Relaxed structures from a DFT study of an O vacancy near the interface of amorphous SiO2 on β-Ga2O3(-201)

They can include metastable forms and reference structures, such as a clean host or a free molecule. Learned potentials proposed many of the starting structures, and made any amorphous part.

A reaction's end (Ga60O155Si33), relaxed in r2SCAN:
248
Lattice="10.5862 0 0 0.3246 10.5813 0 0 0 27.0751" pbc="T T T"
Ga 4.105 6.849 0.31
Ga 8.005 0.602 0.383
Ga 10.275 2.896 0.647
Ga 1.77 4.771 0.693
O 9.795 1.112 0.845
O 3.524 5.174 0.846
O 5.833 7.183 0.905
O 8.059 9.403 0.902
O 1.439 3.035 1.125
O 8.975 6.539 1.053
O 2.079 0.335 1.228
Ga 6.385 8.848 1.329
O 10.769 8.89 1.269
O 6.953 1.649 1.423
O 3.043 8.01 1.391
O 4.128 2.387 1.484
O 6.307 4.481 1.464
O 5.145 10.122 1.528
O 9.082 3.864 1.581
O 0.844 5.985 1.693
Ga 4.569 4.097 2.221
Ga 0.166 0.084 2.285
Ga 7.454 3.245 2.317
Ga 6.597 6.112 2.33
Ga 9.046 8.465 2.277
Ga 5.328 1.22 2.351
Ga 2.487 2.102 2.413
Ga 1.488 7.553 2.438
Ga 3.537 9.615 2.425
Ga 9.705 5.466 2.541
O 7.215 8.001 2.98
O 0.804 1.528 3.322
O 1.719 9.32 3.336
O 9.539 10.058 3.27
O 2.993 3.685 3.408
O 5.092 5.684 3.39
O 10.053 7.29 3.42
O 3.502 0.75 3.468
O 5.796 2.88 3.466
O 7.966 5.315 3.454
O 6.379 0.101 3.644
O 8.545 2.281 3.665
O 0.144 4.384 3.739
O 4.552 8.542 3.68
O 2.332 6.54 3.796
Ga 8.047 0.607 4.178
Ga 10.242 2.686 4.208
Ga 1.857 4.822 4.242
Ga 4.058 6.876 4.269
Ga 6.211 9.044 4.266
Ga 1.552 9.426 5.231
Ga 3.426 0.94 5.313
Ga 5.606 3.085 5.274
Ga 7.785 5.228 5.297
Ga 9.947 7.324 5.289
O 5.108 1.412 5.885
O 7.295 3.557 5.876
O 9.474 5.653 5.897
O 1.038 7.775 5.86
O 3.228 9.842 5.852
O 0.064 0.044 6.014
O 6.591 6.421 6.021
O 8.735 8.519 5.987
O 7.902 0.721 6.056
O 2.271 2.146 6.085
O 10.108 2.814 6.08
O 4.449 4.26 6.085
O 1.69 4.917 6.105
O 3.86 7.033 6.111
O 6.027 9.169 6.088
Ga 9.403 10.043 7.039
Ga 6.109 0.365 7.129
Ga 0.713 1.562 7.09
Ga 8.317 2.461 7.078
Ga 2.909 3.67 7.123
Ga 10.522 4.548 7.109
Ga 5.063 5.795 7.104
Ga 2.093 6.671 7.086
Ga 7.212 7.928 7.1
Ga 4.244 8.805 7.121
O 9.513 1.222 8.091
O 3.285 5.416 8.12
O 0.551 6.083 8.132
O 5.459 7.554 8.095
O 2.695 8.202 8.117
O 7.63 9.679 8.078
O 4.869 10.356 8.123
O 6.795 1.879 8.183
O 1.121 3.316 8.159
O 8.968 3.95 8.175
O 1.717 0.493 8.329
O 6.109 4.727 8.324
O 8.262 6.826 8.29
O 10.422 8.959 8.255
O 3.936 2.616 8.389
Ga 9.955 7.283 8.833
Ga 7.791 5.156 8.9
Ga 1.525 9.396 8.867
Ga 3.394 0.945 8.985
Ga 5.615 3.07 8.974
Ga 9.347 1.355 9.934
Ga 7.434 9.821 9.942
Ga 0.975 3.425 10.032
Ga 3.12 5.538 9.97
Ga 5.269 7.69 9.954
O 6.994 8.099 10.409
O 9.147 10.265 10.415
O 4.817 5.983 10.457
O 0.411 1.784 10.591
O 2.648 3.886 10.618
O 2.025 6.788 10.749
O 9.828 7.318 10.686
O 4.176 8.93 10.681
O 1.318 9.44 10.702
O 5.96 0.366 10.787
O 3.146 1.151 10.798
O 5.641 3.252 10.845
O 7.677 5.211 10.776
O 10.383 4.592 10.913
O 8.304 2.31 11.282
Ga 7.991 7.047 11.607
Ga 10.223 9.186 11.612
Ga 0.51 6.194 11.698
Ga 5.714 4.955 11.78
Ga 2.692 8.37 11.753
Ga 1.486 0.703 11.912
Ga 6.421 1.8 11.945
Ga 3.546 2.806 12.027
Ga 8.821 4.16 11.954
Ga 4.655 10.445 11.958
O 8.656 8.654 12.469
O 6.38 6.47 12.621
O 10.377 0.181 12.653
O 2.936 10.004 12.701
O 4.768 1.586 12.783
O 4.213 4.422 12.85
O 0.708 7.866 12.829
O 1.932 2.31 12.937
O 8.981 5.951 12.941
Ga 9.118 1.421 12.958
O 1.439 5.16 13.012
O 3.665 7.274 12.988
O 5.705 9.371 13.169
O 7.472 0.742 13.33
O 9.689 3.121 13.342
Ga 3.108 5.69 13.629
Ga 7.482 9.507 13.552
Ga 0.851 3.549 13.747
Ga 5.394 7.634 13.72
Si 8.404 6.555 14.43
O 7.372 7.838 14.523
Si 0.553 7.886 14.465
Si 6.954 3.841 14.739
O 0.86 9.386 14.941
O 9.769 7.228 15.038
O 1.662 6.865 15.063
O 7.783 5.245 15.164
O 4.801 7.244 15.391
O 7.647 2.548 15.532
O 0.725 4.2 15.453
O 9.224 0.374 15.61
O 5.497 3.964 15.558
O 3.133 5.151 15.652
Si 1.496 5.501 15.959
Si 0.457 10.436 16.095
O 1.105 1.147 16.297
Si 8.075 1.262 16.389
O 3.191 2.787 16.421
Si 4.162 4.077 16.42
Si 4.825 8.032 16.759
O 3.879 9.376 16.836
O 6.826 0.342 16.884
O 6.351 8.475 17.151
Si 2.078 2.007 17.299
O 0.939 5.947 17.381
O 0.487 9.54 17.43
O 8.882 1.687 17.719
O 4.41 4.559 17.957
O 4.211 7.135 17.981
Si 6.722 9.793 18.001
O 2.978 1.054 18.22
O 8.087 4.131 18.17
O 1.255 2.954 18.332
Si 3.781 10.112 18.29
O 9.104 6.433 18.675
Si 4.829 5.9 18.804
O 6.434 6.102 18.78
Si 10.724 6.276 18.753
O 5.334 10.136 18.828
Si 8.419 2.713 18.858
Si 0.971 9.204 18.938
O 7.968 9.532 19.018
Si 7.869 5.458 19.074
O 2.562 9.43 19.143
O 0.711 7.66 19.307
O 7.039 2.198 19.55
Si 0.577 3.447 19.731
O 0.484 5.06 19.742
O 10.534 10.106 19.831
O 9.676 2.819 19.866
O 4.277 5.913 20.327
Si 8.985 9.805 20.26
O 7.87 4.985 20.623
Si 6.925 1.562 21.047
O 8.094 0.465 21.105
O 1.369 3.069 21.065
O 5.479 0.878 21.286
O 9.08 8.566 21.305
O 3.299 10.292 21.719
Si 4.371 5.601 21.932
Si 7.28 4.364 22.004
O 3.528 2.312 22.149
O 7.308 2.745 22.074
Si 4.119 0.829 22.158
O 5.715 4.732 22.157
Si 2.32 3.348 22.335
O 3.01 4.809 22.339
O 0.869 8.801 22.533
Si 9.806 8.672 22.758
Si 2.149 9.788 22.814
O 4.501 6.886 22.916
O 8.252 4.937 23.152
O 1.175 0.596 23.294
O 9.269 10.025 23.493
O 9.301 7.364 23.574
O 4.521 0.537 23.697
O 1.47 3.103 23.722
O 3.048 9.199 24.018
Si 8.257 6.229 24.124
O 6.718 6.643 24.262
Si 0.923 1.728 24.396
Si 5.209 7.193 24.376
O 5.522 8.777 24.625
Si 4.391 9.901 24.639
O 9.931 1.612 24.756
Si 8.997 0.253 24.892
O 8.719 5.796 25.596
O 4.27 6.699 25.581
O 7.68 0.733 25.666
O 1.679 1.425 25.813
O 9.925 9.699 25.904
O 4.083 10.46 26.129
O 0.232 7.229 26.305
O 1.802 9.374 26.334
Si 2.261 0.166 26.671
O 10.716 4.633 26.711
Si 0.369 8.779 26.692
Si 9.786 6.038 26.76
